Relaxed surfaces of Nb11As9O50 (P-4)

Miller indices refer to the conventional cell with roughly a = 14.8 Å, c = 4.1 Å. A slab's termination, or an adsorbate's site, needn't be the most stable one. Unless it was free, the lattice is the bulk crystal's, which may come from another functional.

A (120) slab (18 As, 22 Nb and 100 O atoms), relaxed in r2SCAN with the first 60 atoms held:
140
Lattice="4.0831 0 0 0 33.0143 0 0 0 27.5109" pbc="T T F"
O 0.953 4.645 11.793
O 0.944 11.257 11.849
O 0.945 17.85 11.817
O 0.946 24.458 11.841
O 0.939 31.061 11.833
Nb 1.238 6.607 12.072
O 3.006 6.619 12.073
Nb 1.19 19.806 12.137
O 2.956 19.805 12.139
Nb 1.184 0 12.165
O 2.95 0 12.165
As 0.002 3.308 12.162
As 4.081 9.907 12.172
Nb 1.19 13.208 12.194
O 2.956 13.209 12.192
As 0 16.507 12.165
As 4.081 23.107 12.158
As 0.002 29.706 12.168
Nb 1.238 26.407 12.258
O 3.006 26.395 12.258
O 0.939 1.954 12.498
O 0.946 8.556 12.489
O 0.945 15.165 12.514
O 0.944 21.757 12.482
O 0.953 28.369 12.538
O 3.138 3.625 13.514
O 3.13 10.276 13.509
O 3.138 16.855 13.508
O 3.145 23.443 13.513
O 3.139 30.029 13.518
O 1.026 6.233 13.993
O 0.947 12.891 14.143
O 0.942 19.466 14.082
O 0.945 32.65 14.111
O 0.975 26.066 14.194
O 3.108 1.273 15.121
O 3.057 8.077 15.097
O 3.141 14.59 15.124
O 3.138 21.164 15.102
O 3.136 27.735 15.152
As 0 19.819 15.419
O 1.077 3.209 15.451
Nb 2.845 3.209 15.462
Nb 0 6.603 15.467
O 1.077 9.997 15.483
Nb 2.845 9.997 15.471
As 0 13.253 15.477
O 1.127 16.534 15.464
Nb 2.893 16.535 15.464
O 1.133 23.11 15.467
Nb 2.899 23.11 15.467
As 0 26.401 15.514
O 1.127 29.686 15.47
Nb 2.893 29.685 15.469
As 0 32.967 15.457
O 3.057 5.129 15.837
O 3.108 11.933 15.812
O 3.136 18.485 15.782
O 3.138 25.056 15.831
O 3.141 31.63 15.809
O 1.233 6.435 7.311
O 1.26 12.961 7.423
O 1.27 19.431 7.378
O 1.25 32.911 7.386
O 1.458 26.373 7.571
O 3.391 28.228 8.204
O 3.342 21.052 8.446
O 3.37 1.526 8.491
O 3.355 8.051 8.477
O 3.351 14.573 8.523
As 0.286 6.643 8.587
As 0.307 19.69 8.634
O 3.411 24.705 8.588
Nb 0.097 26.492 8.608
As 0.295 0.118 8.655
O 1.286 3.377 8.698
O 1.288 9.911 8.701
As 0.297 13.183 8.685
O 1.283 16.435 8.7
O 1.268 22.879 8.709
O 3.361 5.25 8.891
Nb 3.024 22.885 8.929
O 1.24 29.937 8.851
O 3.317 31.789 8.949
Nb 3.038 3.352 8.957
Nb 3.041 9.887 8.963
O 3.372 11.781 8.962
Nb 3.035 16.414 8.967
O 3.378 18.304 8.951
Nb 3.004 29.896 8.991
O 0.941 0.338 10.241
O 0.974 6.888 10.152
O 0.949 20.034 10.203
O 0.941 13.472 10.258
O 0.881 26.682 10.316
O 3.085 3.009 10.838
O 3.092 9.57 10.847
O 3.091 22.776 10.84
O 3.112 29.356 10.843
O 3.085 16.139 10.857
O 0.993 20.143 16.746
O 0.985 0.294 16.781
O 0.986 13.572 16.806
O 0.984 26.735 16.839
O 1.057 6.907 16.976
O 3.126 2.965 17.393
O 3.125 9.661 17.395
O 3.149 16.257 17.391
O 3.153 22.823 17.39
O 3.147 29.412 17.4
Nb 1.044 19.835 18.632
Nb 1.024 0.005 18.673
O 0.671 4.704 18.725
O 0.692 11.346 18.694
Nb 1.02 13.249 18.692
O 0.721 17.933 18.68
O 0.699 24.518 18.713
Nb 1.021 26.424 18.727
O 0.7 31.112 18.7
Nb 1.016 6.622 18.844
O 2.797 19.813 18.891
O 2.775 32.992 18.944
As 3.784 3.268 18.964
As 3.781 9.926 18.971
O 2.77 13.225 18.966
As 3.804 16.525 18.965
As 3.804 23.086 18.967
O 2.771 26.397 19.005
As 3.793 29.697 18.975
O 0.717 1.853 19.099
O 0.715 15.102 19.121
O 0.738 21.679 19.096
O 0.711 28.277 19.139
O 2.757 6.589 19.192
O 0.687 8.504 19.152
O 2.808 3.44 20.226
O 2.806 10.151 20.225
O 2.835 16.743 20.224
O 2.832 23.277 20.228
O 2.818 29.904 20.232
